Relaxed structures: P42/mnm RuO2(101) on Pnma NiGe(011)

3 cells of RuO2(101) on 2 of NiGe(011), with [10-1] along [100]; the film is strained by +0.2% and −2.4% in the plane and +0.9% along its normal. The learned potential PET-MAD placed the film on the substrate, for up to three pairs of terminations. DFT then relaxed up to 6 Å on each side of the interface, with the rest of the substrate held and the rest of the film rigid, and the same atoms of each slab alone.

The interface (32 Ge, 32 Ni, 60 O and 30 Ru atoms), relaxed in r2SCAN+rVV10:
154
Lattice="5.3152 0 0 0 13.4327 0 0 0 38.4" pbc="T T F"
Ge 0.947 3.306 7.302
Ge 1.712 6.663 7.301
Ge 0.947 10.022 7.302
Ge 1.712 13.38 7.301
Ni 2.632 1.951 8.149
Ni 0.027 5.309 8.148
Ni 2.632 8.667 8.149
Ni 0.027 12.026 8.148
Ni 0.077 1.305 8.365
Ni 2.583 4.663 8.365
Ni 0.077 8.021 8.365
Ni 2.583 11.38 8.365
Ge 4.309 3.295 9.072
Ge 3.667 6.652 9.07
Ge 4.309 10.011 9.072
Ge 3.667 13.368 9.07
Ge 1.609 1.514 10.178
Ge 1.048 4.875 10.177
Ge 1.609 8.231 10.178
Ge 1.048 11.591 10.177
Ni 5.257 0.111 10.942
Ni 2.716 3.469 10.942
Ni 5.257 6.827 10.942
Ni 2.716 10.185 10.942
Ni 0.016 2.932 11.269
Ni 2.644 6.29 11.271
Ni 0.016 9.649 11.269
Ni 2.644 13.007 11.271
Ge 3.684 1.528 12.097
Ge 4.29 4.886 12.098
Ge 3.684 8.245 12.097
Ge 4.29 11.603 12.098
Ge 1.617 3.177 13.08
Ge 0.969 6.524 13.084
Ge 1.641 9.881 13.067
Ge 1.022 13.247 13.072
Ni 2.654 5.142 13.871
Ni 5.309 1.777 13.958
Ni 5.306 8.466 13.983
Ni 2.697 11.862 13.955
Ni 2.606 7.928 14.138
Ni 2.644 1.185 14.172
Ni 0.041 4.627 14.239
Ni 0.046 11.257 14.171
Ge 3.64 3.199 14.963
Ge 3.679 9.866 14.973
Ge 4.389 13.248 15.041
Ge 4.102 6.48 15.149
Ge 1.582 11.513 16.034
Ge 1.057 1.444 16.131
Ge 1.218 8.012 16.126
Ge 1.786 4.871 16.178
Ni 5.288 3.423 16.575
Ni 2.757 0.059 16.667
Ni 5.255 10.13 16.756
Ni 2.698 2.852 17.023
Ni 0.025 6.099 17.019
Ni 2.698 9.496 17.076
Ni 0.042 12.828 17.272
Ni 2.774 6.669 17.575
Ge 4.56 8.211 17.744
Ge 3.475 11.552 17.743
Ge 4.346 1.409 17.825
Ge 4.224 4.522 18.36
O 2.895 3.34 19.094
O 0.183 12.403 19.27
O 0.085 3.556 19.443
O 2.637 7.343 19.376
O 5.292 8.077 19.391
O 2.784 11.884 19.389
Ru 4.33 2.062 20.138
Ru 4.25 6.527 20.092
Ru 1.696 8.828 20.113
Ru 4.433 11.018 20.135
Ru 1.632 13.301 20.127
Ru 1.645 4.412 20.223
O 3.228 0.728 20.903
O 0.564 1.231 20.908
O 0.539 5.742 20.948
O 3.312 9.642 20.885
O 0.684 10.214 20.92
O 3.221 5.193 20.98
O 1.841 3.489 21.905
O 4.473 7.414 21.917
O 1.83 7.991 21.9
O 4.513 11.923 21.882
O 1.844 12.468 21.894
O 4.49 2.966 21.987
Ru 0.76 2.1 22.696
Ru 3.428 4.348 22.727
Ru 0.751 6.601 22.691
Ru 3.431 8.826 22.679
Ru 0.78 11.059 22.691
Ru 3.428 13.305 22.675
O 5.019 0.711 23.488
O 2.371 1.252 23.487
O 5.017 5.21 23.504
O 2.35 5.748 23.494
O 5.03 9.672 23.482
O 2.377 10.222 23.481
O 0.935 2.957 24.477
O 3.588 3.504 24.502
O 0.938 7.448 24.484
O 3.591 7.977 24.48
O 0.939 11.919 24.48
O 3.602 12.446 24.475
Ru 2.527 2.11 25.27
Ru 5.185 4.348 25.268
Ru 2.527 6.588 25.27
Ru 5.185 8.826 25.268
Ru 2.527 11.066 25.27
Ru 5.185 13.303 25.268
O 1.458 0.721 26.06
O 4.106 1.266 26.057
O 1.458 5.199 26.06
O 4.106 5.743 26.057
O 1.458 9.676 26.06
O 4.106 10.221 26.057
O 2.689 2.956 27.045
O 0.033 3.505 27.043
O 2.689 7.434 27.045
O 0.033 7.983 27.043
O 2.689 11.912 27.045
O 0.033 12.46 27.043
Ru 4.28 2.131 27.847
Ru 1.624 4.333 27.847
Ru 4.28 6.609 27.847
Ru 1.624 8.811 27.847
Ru 4.28 11.086 27.847
Ru 1.624 13.288 27.847
O 3.219 0.715 28.61
O 0.562 1.269 28.611
O 3.219 5.192 28.61
O 0.562 5.747 28.611
O 3.219 9.67 28.61
O 0.562 10.224 28.611
O 4.44 2.986 29.621
O 1.783 3.475 29.62
O 4.44 7.463 29.621
O 1.783 7.952 29.62
O 4.44 11.941 29.621
O 1.783 12.43 29.62
Ru 0.744 2.007 30.382
Ru 3.401 4.453 30.378
Ru 0.744 6.485 30.382
Ru 3.401 8.93 30.378
Ru 0.744 10.962 30.382
Ru 3.401 13.408 30.378
O 4.897 0.778 31.123
O 2.242 1.213 31.126
O 4.897 5.255 31.123
O 2.242 5.69 31.126
O 4.897 9.733 31.123
O 2.242 10.168 31.126

The strained slab of P42/mnm RuO2(101) alone (60 O and 30 Ru atoms), relaxed in r2SCAN+rVV10:
90
Lattice="5.3152 0 0 0 13.4327 0 0 0 25.6" pbc="T T F"
O 2.819 2.988 6.956
O 0.163 3.415 6.957
O 2.819 7.466 6.957
O 0.163 7.893 6.958
O 2.819 11.943 6.956
O 0.163 12.37 6.958
Ru 4.313 2.188 7.696
Ru 1.656 4.218 7.695
Ru 4.313 6.665 7.696
Ru 1.656 8.696 7.695
Ru 4.313 11.143 7.696
Ru 1.656 13.174 7.695
O 3.291 0.714 8.452
O 0.633 1.214 8.451
O 3.291 5.191 8.452
O 0.633 5.691 8.451
O 3.291 9.669 8.452
O 0.633 10.169 8.452
O 4.54 2.935 9.457
O 1.883 3.47 9.457
O 4.54 7.413 9.457
O 1.883 7.947 9.457
O 4.54 11.89 9.457
O 1.883 12.425 9.457
Ru 0.809 2.07 10.224
Ru 3.467 4.336 10.225
Ru 0.809 6.547 10.224
Ru 3.467 8.813 10.225
Ru 0.809 11.025 10.224
Ru 3.467 13.291 10.225
O 5.064 0.692 11.024
O 2.406 1.235 11.024
O 5.064 5.17 11.024
O 2.406 5.712 11.024
O 5.064 9.647 11.024
O 2.406 10.19 11.024
O 0.97 2.934 12.014
O 3.627 3.471 12.014
O 0.97 7.411 12.014
O 3.627 7.949 12.014
O 0.969 11.889 12.014
O 3.627 12.426 12.014
Ru 2.563 2.082 12.803
Ru 5.221 4.32 12.801
Ru 2.563 6.56 12.803
Ru 5.221 8.798 12.801
Ru 2.563 11.037 12.803
Ru 5.221 13.275 12.801
O 1.494 0.693 13.592
O 4.142 1.238 13.589
O 1.494 5.171 13.592
O 4.142 5.715 13.589
O 1.494 9.648 13.592
O 4.142 10.193 13.589
O 2.725 2.928 14.578
O 0.068 3.477 14.576
O 2.725 7.406 14.578
O 0.068 7.955 14.576
O 2.725 11.883 14.578
O 0.068 12.432 14.576
Ru 4.315 2.103 15.38
Ru 1.659 4.305 15.379
Ru 4.315 6.581 15.38
Ru 1.659 8.783 15.379
Ru 4.315 11.059 15.38
Ru 1.659 13.26 15.379
O 3.255 0.687 16.143
O 0.597 1.241 16.143
O 3.255 5.164 16.143
O 0.597 5.719 16.143
O 3.255 9.642 16.143
O 0.597 10.196 16.143
O 4.476 2.958 17.153
O 1.818 3.447 17.153
O 4.476 7.435 17.153
O 1.818 7.924 17.153
O 4.476 11.913 17.153
O 1.818 12.402 17.153
Ru 0.779 1.979 17.914
Ru 3.437 4.425 17.91
Ru 0.779 6.457 17.914
Ru 3.437 8.902 17.91
Ru 0.779 10.934 17.914
Ru 3.437 13.38 17.91
O 4.933 0.75 18.656
O 2.278 1.185 18.659
O 4.933 5.227 18.656
O 2.278 5.662 18.659
O 4.933 9.705 18.656
O 2.278 10.14 18.659
